Relaxed structures from a DFT study of Mn substituting for Al at the Σ3 (112)[1-10] symmetric tilt grain boundary in CsCl-type RuAl

They can include metastable forms and reference structures, such as a clean host or a free molecule. Learned potentials proposed many of the starting structures, and made any amorphous part.

A bicrystal and its third vector (Al87MnRu88, net moment 1.7 μB), relaxed in r2SCAN:
176
Lattice="8.4373 5.1668 0.0001 -8.4373 5.1668 0.0001 0 0.0003 27.072" pbc="T T T"
Al 1.055 0.952 0
Ru -3.164 3.515 0
Ru 1.054 3.515 0
Ru 5.273 3.517 -0.001
Al -3.165 6.119 0
Al 1.054 6.119 0
Al 5.272 6.119 0
Ru 1.054 8.684 0
Ru -5.274 5.131 1.256
Ru -1.055 5.131 1.254
Ru 3.163 5.131 1.256
Ru 7.382 5.131 1.256
Al -1.055 2.569 1.362
Al 3.163 2.569 1.362
Al -1.055 7.735 1.361
Al 3.164 7.736 1.362
Ru 1.054 1.678 2.455
Al -3.164 4.267 2.518
Al 1.054 4.267 2.518
Al 5.272 4.267 2.519
Ru -3.165 6.846 2.455
Ru 1.055 6.846 2.455
Ru 5.273 6.845 2.456
Al 1.055 9.434 2.519
Al -1.055 0.877 3.746
Ru -5.274 3.454 3.737
Ru -1.055 3.454 3.737
Ru 3.163 3.454 3.737
Al -5.274 6.043 3.746
Al -1.055 6.041 3.741
Al 3.163 6.043 3.746
Ru -1.055 8.621 3.736
Al -3.164 2.571 4.922
Al 1.054 2.571 4.922
Ru -7.383 5.162 4.933
Ru -3.164 5.162 4.931
Ru 1.053 5.162 4.931
Ru 5.272 5.162 4.933
Al -3.165 7.737 4.921
Al 1.055 7.737 4.921
Ru -1.055 1.735 6.168
Al -5.272 4.323 6.169
Al -1.055 4.319 6.171
Al 3.161 4.323 6.169
Ru -5.275 6.904 6.169
Ru -1.055 6.9 6.161
Ru 3.164 6.904 6.169
Al -1.055 9.486 6.168
Al 1.053 0.85 7.368
Ru -3.166 3.433 7.369
Ru 1.056 3.433 7.369
Ru 5.27 3.434 7.365
Al -3.164 6.017 7.366
Al 1.053 6.017 7.366
Al 5.274 6.017 7.368
Ru 1.057 8.601 7.365
Al -1.055 2.597 8.614
Al 3.166 2.6 8.617
Ru -5.273 5.176 8.603
Ru -1.055 5.172 8.604
Ru 3.162 5.176 8.602
Ru 7.382 5.171 8.6
Al -1.055 7.76 8.59
Al 3.16 7.767 8.617
Ru 1.057 1.72 9.804
Al -3.164 4.297 9.79
Al 1.053 4.297 9.79
Al 5.274 4.298 9.786
Ru -3.156 6.89 9.801
Ru 1.046 6.89 9.801
Ru 5.27 6.887 9.804
Al 1.053 9.465 9.786
Al -1.055 0.904 11.005
Al -5.269 6.079 11.015
Al -1.055 6.058 11.018
Al 3.159 6.079 11.015
Ru -5.278 3.503 11.081
Ru -1.055 3.489 11.09
Ru 3.168 3.503 11.081
Ru -1.055 8.649 11.073
Al -3.171 2.606 12.173
Al 1.06 2.606 12.173
Al -3.168 7.775 12.18
Al 1.057 7.775 12.18
Ru -7.422 5.203 12.277
Ru -3.166 5.21 12.278
Ru 1.056 5.21 12.278
Ru 5.311 5.203 12.277
Ru -1.055 1.625 13.536
Al -5.285 4.227 13.536
Al -1.055 4.248 13.535
Al 3.174 4.226 13.536
Ru -5.293 6.816 13.536
Ru 3.182 6.816 13.536
Ru -1.055 6.885 13.536
Mn -1.055 9.411 13.536
Ru -7.422 5.204 14.794
Ru -3.166 5.211 14.793
Ru 1.056 5.211 14.793
Ru 5.311 5.204 14.794
Al -3.171 2.607 14.898
Al 1.06 2.607 14.898
Al -3.168 7.775 14.891
Al 1.057 7.775 14.891
Ru -5.278 3.503 15.989
Ru -1.055 3.489 15.981
Ru 3.168 3.503 15.99
Ru -1.055 8.649 15.999
Al -1.055 0.904 16.066
Al -5.269 6.079 16.056
Al -1.055 6.059 16.053
Al 3.158 6.079 16.056
Ru 1.057 1.72 17.267
Al -3.164 4.298 17.281
Al 1.053 4.298 17.281
Al 5.274 4.298 17.285
Ru -3.156 6.89 17.27
Ru 1.046 6.89 17.27
Ru 5.27 6.887 17.267
Al 1.053 9.465 17.285
Al -1.055 2.598 18.457
Al 3.166 2.6 18.454
Ru -5.273 5.176 18.469
Ru -1.055 5.172 18.467
Ru 3.162 5.176 18.469
Ru 7.382 5.171 18.471
Al -1.055 7.76 18.481
Al 3.16 7.767 18.454
Al 1.053 0.85 19.703
Ru -3.166 3.433 19.702
Ru 1.056 3.433 19.702
Ru 5.27 3.435 19.706
Al -3.164 6.017 19.705
Al 1.053 6.017 19.705
Al 5.274 6.017 19.703
Ru 1.057 8.601 19.707
Ru -1.055 1.736 20.903
Al -5.272 4.323 20.902
Al -1.055 4.319 20.9
Al 3.161 4.323 20.902
Ru -5.275 6.905 20.902
Ru -1.055 6.901 20.91
Ru 3.164 6.905 20.902
Al -1.055 9.487 20.903
Al -3.164 2.571 22.149
Al 1.054 2.571 22.149
Ru -7.383 5.163 22.138
Ru -3.164 5.163 22.14
Ru 1.053 5.163 22.14
Ru 5.272 5.163 22.138
Al -3.165 7.738 22.15
Al 1.055 7.738 22.15
Al -1.055 0.877 23.325
Ru -5.274 3.454 23.334
Ru -1.055 3.454 23.334
Ru 3.163 3.454 23.334
Al -5.274 6.043 23.325
Al -1.055 6.042 23.33
Al 3.163 6.043 23.325
Ru -1.055 8.621 23.335
Ru 1.054 1.679 24.616
Al -3.164 4.267 24.553
Al 1.054 4.267 24.553
Al 5.272 4.267 24.552
Ru -3.165 6.846 24.616
Ru 1.055 6.846 24.616
Ru 5.273 6.845 24.616
Al 1.055 9.434 24.552
Al -1.055 2.57 25.709
Al 3.163 2.57 25.709
Al -1.055 7.736 25.71
Al 3.164 7.736 25.709
Ru -5.274 5.132 25.815
Ru -1.055 5.132 25.817
Ru 3.163 5.132 25.815
Ru 7.382 5.132 25.815

A bicrystal and its third vector (Al43MnRu44, net moment 0.7 μB), relaxed in r2SCAN:
88
Lattice="4.2186 5.1668 0.0001 -4.2186 5.1668 0.0001 0 0.0006 27.0712" pbc="T T T"
Ru 1.056 3.518 0.001
Al -3.163 6.121 0.001
Al 1.054 6.121 0.001
Ru 1.053 8.684 0.001
Ru -1.055 5.134 1.256
Ru 3.164 5.135 1.257
Al -1.055 2.572 1.362
Al -1.055 7.739 1.363
Ru 1.054 1.68 2.457
Al -3.164 4.269 2.518
Al 1.054 4.269 2.518
Ru 1.055 6.847 2.457
Ru -1.055 3.454 3.737
Al -1.055 6.042 3.743
Al 3.164 6.043 3.747
Ru -1.055 8.621 3.738
Al 1.054 2.571 4.922
Ru -3.164 5.162 4.932
Ru 1.054 5.162 4.932
Al 1.055 7.738 4.922
Ru -1.055 1.735 6.17
Al -1.055 4.319 6.17
Al 3.164 4.32 6.171
Ru -1.055 6.901 6.163
Ru 1.053 3.431 7.367
Al -3.164 6.015 7.369
Al 1.055 6.015 7.369
Ru 1.056 8.598 7.367
Al -1.055 2.596 8.619
Ru -1.055 5.169 8.605
Ru 3.164 5.17 8.602
Al -1.055 7.757 8.595
Ru 1.061 1.722 9.806
Al -3.165 4.297 9.789
Al 1.056 4.297 9.789
Ru 1.048 6.889 9.806
Al -1.055 6.064 11.014
Al 3.164 6.074 11.007
Ru -1.055 3.498 11.094
Ru -1.055 8.652 11.075
Al 1.057 2.607 12.182
Al 1.052 7.774 12.182
Ru -3.201 5.202 12.279
Ru 1.091 5.202 12.278
Ru -1.055 1.622 13.537
Mn 3.163 4.245 13.537
Al -1.055 4.254 13.537
Ru -1.055 6.857 13.537
Ru -3.201 5.201 14.795
Ru 1.091 5.201 14.795
Al 1.057 2.607 14.892
Al 1.052 7.774 14.892
Ru -1.055 3.498 15.98
Ru -1.055 8.652 15.999
Al -1.055 6.064 16.06
Al 3.164 6.073 16.067
Ru 1.061 1.722 17.267
Al -3.165 4.297 17.285
Al 1.056 4.297 17.285
Ru 1.048 6.889 17.267
Al -1.055 2.596 18.455
Ru -1.055 5.169 18.469
Ru 3.164 5.17 18.472
Al -1.055 7.756 18.479
Ru 1.053 3.431 19.707
Al -3.164 6.015 19.705
Al 1.055 6.015 19.705
Ru 1.056 8.598 19.707
Ru -1.055 1.735 20.903
Al -1.055 4.319 20.904
Al 3.164 4.32 20.903
Ru -1.055 6.901 20.911
Ru -3.164 5.162 22.142
Ru 1.054 5.162 22.142
Al 1.054 2.571 22.152
Al 1.055 7.738 22.152
Ru -1.055 3.454 23.337
Al -1.055 6.041 23.331
Al 3.164 6.043 23.327
Ru -1.055 8.621 23.336
Ru 1.054 1.68 24.616
Al -3.164 4.269 24.556
Al 1.054 4.269 24.556
Ru 1.055 6.847 24.616
Al -1.055 2.571 25.712
Al -1.055 7.738 25.711
Ru -1.055 5.134 25.818
Ru 3.164 5.134 25.817

A bicrystal and its third vector (Al21MnRu22, net moment 1.8 μB), relaxed in r2SCAN:
44
Lattice="4.2186 0 0 0 5.1668 0.0003 0 0.0013 27.0928" pbc="T T T"
Al 1.055 0.953 -0.001
Ru 1.055 3.518 -0.001
Ru 3.164 5.137 1.257
Al 3.164 2.575 1.36
Ru 1.055 1.684 2.456
Al 1.055 4.272 2.516
Al 3.164 0.879 3.744
Ru 3.164 3.458 3.737
Al 1.055 2.574 4.922
Ru 1.055 5.165 4.932
Ru 3.164 1.734 6.165
Al 3.164 4.32 6.169
Al 1.055 0.853 7.373
Ru 1.055 3.435 7.367
Ru 3.164 0.002 8.603
Al 3.164 2.59 8.598
Ru 1.055 1.73 9.814
Al 1.054 4.304 9.79
Al 3.164 0.901 11.009
Ru 3.164 3.491 11.076
Al 1.055 2.627 12.191
Ru 1.055 0.051 12.289
Ru 3.164 1.625 13.546
Mn 3.164 4.229 13.546
Ru 1.055 0.051 14.803
Al 1.055 2.627 14.901
Ru 3.164 3.491 16.017
Al 3.164 0.901 16.084
Ru 1.055 1.731 17.278
Al 1.055 4.305 17.302
Ru 3.164 0.002 18.489
Al 3.164 2.59 18.494
Al 1.055 0.854 19.719
Ru 1.055 3.435 19.725
Ru 3.164 1.734 20.927
Al 3.164 4.32 20.923
Al 1.055 2.575 22.171
Ru 1.055 5.166 22.16
Al 3.164 0.879 23.349
Ru 3.164 3.458 23.356
Ru 1.055 1.685 24.636
Al 1.055 4.273 24.575
Al 3.164 2.574 25.733
Ru 3.164 5.136 25.835
